Relaxed structures: Fd-3m Ge(100) on Aem2 Bi2TeO5(100)

3 cells of Ge(100) on 1 of Bi2TeO5(100), with [001] along [001]; the film is strained by −2.9% and −3.1% in the plane and +2.8% along its normal. The learned potential PET-MAD placed the film on the substrate, for up to three pairs of terminations. DFT then relaxed up to 6 Å on each side of the interface, with the rest of the substrate held and the rest of the film rigid, and the same atoms of each slab alone.

The slab of Aem2 Bi2TeO5(100) alone (16 Bi, 40 O and 8 Te atoms), relaxed in r2SCAN+rVV10:
64
Lattice="5.4944 0 0 2.7472 8.2197 0 0 0 34.56" pbc="T T F"
O 1.599 2.393 6.574
O 7.108 5.812 6.577
Bi 5.737 4.11 7.158
Te 2.973 1.324 7.271
Te 2.977 6.899 7.269
O 4.063 2.601 8.113
O 4.079 5.635 8.115
O 2.122 0.672 8.803
O 7.615 7.555 8.796
O 6.392 4.103 9.095
Bi 2.832 4.109 10.135
Bi 5.724 1.394 10.259
Bi 5.723 6.827 10.26
O 1.771 2.643 11.311
O 7.265 5.577 11.311
O 1.351 0 11.521
O 4.098 0 11.521
O 4.518 2.643 11.73
O 4.518 5.577 11.73
Bi 2.979 1.397 12.784
Bi 2.979 6.823 12.784
Bi 5.573 4.11 12.909
O 3.633 4.11 13.93
O 4.872 0.735 14.252
O 4.872 7.485 14.252
O 1.323 2.611 14.932
O 6.817 5.608 14.932
Te 5.772 1.31 15.777
Te 5.772 6.91 15.777
Bi 2.903 4.11 15.859
O 4.426 2.386 16.524
O 4.426 5.833 16.524
O 1.679 2.386 18.039
O 7.174 5.833 18.039
Bi 5.65 4.11 18.704
Te 3.025 1.31 18.786
Te 3.025 6.91 18.786
O 4.07 2.611 19.63
O 4.07 5.608 19.63
O 2.125 0.735 20.311
O 7.62 7.485 20.311
O 6.38 4.11 20.633
Bi 2.825 4.11 21.654
Bi 5.727 1.397 21.779
Bi 5.727 6.823 21.779
O 1.771 2.643 22.833
O 7.265 5.577 22.833
O 1.351 0 23.042
O 4.098 0 23.042
O 4.525 2.645 23.251
O 4.526 5.574 23.251
Bi 2.978 1.397 24.299
Bi 2.978 6.823 24.299
Bi 5.579 4.11 24.425
O 3.637 4.107 25.453
O 4.877 0.675 25.756
O 4.874 7.545 25.761
O 1.331 2.587 26.443
O 6.827 5.634 26.442
Te 5.727 1.325 27.277
Te 5.727 6.893 27.28
Bi 2.991 4.109 27.387
O 4.369 2.411 27.952
O 4.372 5.803 27.955

The strained slab of Fd-3m Ge(100) alone (48 Ge and 6 H atoms), relaxed in r2SCAN+rVV10:
54
Lattice="5.4944 0 0 2.7472 8.2197 0 0 0 36" pbc="T T F"
Ge 3.085 7.117 6.542
Ge 2.804 1.335 6.843
Ge 6.844 5.401 7.319
Ge 4.738 0.53 8.134
Ge 2.174 3.283 8.204
Ge 4.684 6.107 8.189
Ge 0.663 1.893 9.586
Ge 3.538 4.612 9.72
Ge 6.154 7.412 9.693
Ge 2.021 0.557 11.116
Ge 4.853 3.224 11.149
Ge 2.07 5.998 11.101
Ge 3.43 1.897 12.567
Ge 6.177 4.637 12.567
Ge 3.43 7.377 12.567
Ge 4.803 0.527 14.021
Ge 2.056 3.267 14.021
Ge 4.803 6.007 14.021
Ge 0.683 1.897 15.476
Ge 3.43 4.637 15.476
Ge 6.177 7.377 15.476
Ge 2.056 0.527 16.93
Ge 4.803 3.267 16.93
Ge 2.056 6.007 16.93
Ge 3.43 1.897 18.385
Ge 6.177 4.637 18.385
Ge 3.43 7.377 18.385
Ge 4.803 0.527 19.839
Ge 2.056 3.267 19.839
Ge 4.803 6.007 19.839
Ge 0.683 1.897 21.294
Ge 3.43 4.637 21.294
Ge 6.177 7.377 21.294
Ge 2.056 0.527 22.748
Ge 4.803 3.267 22.748
Ge 2.056 6.007 22.748
Ge 3.43 1.898 24.201
Ge 6.177 4.638 24.201
Ge 3.43 7.377 24.201
Ge 4.802 0.526 25.655
Ge 2.055 3.266 25.655
Ge 4.802 6.006 25.655
Ge 0.68 1.898 27.1
Ge 3.427 4.638 27.1
Ge 6.174 7.378 27.1
Ge 2.073 0.546 28.517
Ge 4.82 3.286 28.517
Ge 2.073 6.026 28.517
H 2.915 1.399 29.442
H 5.662 4.139 29.442
H 2.915 6.879 29.442
H 4.008 2.464 29.496
H 6.755 5.204 29.496
H 4.008 7.943 29.496
